Relaxed structures: InOBr on HfNI

In the stack, the two sheets are strained by up to about 3% to share a cell.

The stack (Br12Hf16I16In12N16O12), relaxed in r2SCAN+rVV10:
84
Lattice="7.3203 0 0 -3.6601 12.4797 0 0 0 30.4529" pbc="T T F"
I 1.83 1.04 6.965
I 5.49 1.04 6.965
I 0 4.16 6.964
I 3.66 4.16 6.964
I -1.83 7.28 6.965
I 1.83 7.28 6.965
I 0 10.4 6.965
I 3.66 10.4 6.965
Hf 0 0.001 9.175
Hf 3.66 0.001 9.175
Hf 1.83 3.121 9.174
Hf 5.49 3.121 9.174
Hf 0 6.241 9.174
Hf 3.66 6.241 9.174
Hf -1.83 9.361 9.175
Hf 1.83 9.361 9.175
N 0.001 2.09 9.589
N 3.661 2.09 9.589
N 1.83 5.21 9.587
N 5.49 5.21 9.587
N 0.001 8.331 9.589
N 3.661 8.331 9.589
N -1.83 11.45 9.588
N 1.83 11.45 9.588
N 1.831 3.111 11.33
N 5.491 3.111 11.33
N 0 6.23 11.329
N 3.66 6.23 11.329
N -1.83 9.35 11.333
N 1.83 9.35 11.333
N 0 12.468 11.331
N 3.66 12.468 11.331
Hf 0 2.079 11.743
Hf 3.66 2.079 11.743
Hf 1.83 5.199 11.744
Hf 5.49 5.199 11.744
Hf 0 8.319 11.746
Hf 3.66 8.319 11.746
Hf -1.83 11.439 11.746
Hf 1.83 11.439 11.746
I 1.827 1.046 13.942
I 5.487 1.046 13.942
I -1.832 7.273 13.95
I 1.828 7.273 13.95
I 0.004 4.159 13.955
I 3.664 4.159 13.955
I 0.001 10.4 13.971
I 3.661 10.4 13.971
Br 2.144 0.162 17.584
Br 5.804 0.162 17.584
Br 2.132 4.331 17.57
Br 5.792 4.331 17.57
Br -1.516 8.496 17.578
Br 2.144 8.496 17.578
In 0.311 0.17 19.539
In 3.971 0.17 19.539
In 0.309 4.33 19.533
In 3.969 4.33 19.533
In 0.311 8.49 19.535
In 3.971 8.49 19.535
O 0.31 2.251 20.166
O 3.97 2.251 20.166
O 0.31 6.41 20.166
O 3.97 6.41 20.166
O 0.311 10.569 20.168
O 3.971 10.569 20.168
O 2.14 0.171 20.836
O 5.801 0.171 20.836
O 2.14 4.329 20.832
O 5.8 4.329 20.832
O -1.521 8.489 20.833
O 2.14 8.489 20.833
In 2.14 2.25 21.465
In 5.8 2.25 21.465
In -1.521 6.409 21.465
In 2.139 6.409 21.465
In -1.52 10.569 21.464
In 2.14 10.569 21.464
Br 0.311 2.249 23.418
Br 3.971 2.249 23.418
Br 0.309 6.41 23.418
Br 3.969 6.41 23.418
Br 0.309 10.569 23.417
Br 3.969 10.569 23.417
